Relaxed structures: Ca2AsH

One point defect at a time was put into Ca2AsH: H vacancy; Ca vacancy. The perfect cell has 32 atoms. Its lattice was held, and the atoms relaxed.

A neutral H vacancy in Ca2AsH (P4/mmm), 32-atom cell, spin-polarized, relaxed in PBEsol:
{"group": "I4/mmm", "cell": {"a": 9.403, "c": 15.379}, "sites": [["As", "16m", 0.2496, 0.2496, 0.3752], ["Ca", "8i", 0, 0.2544, 0], ["Ca", "8j", 0, 0.2486, 0.5], ["Ca", "16n", 0, 0.2496, 0.2495], ["H", "2b", 0, 0, 0.5], ["H", "4c", 0, 0.5, 0], ["H", "4d", 0, 0.5, 0.25], ["H", "4e", 0, 0, 0.2508]]}
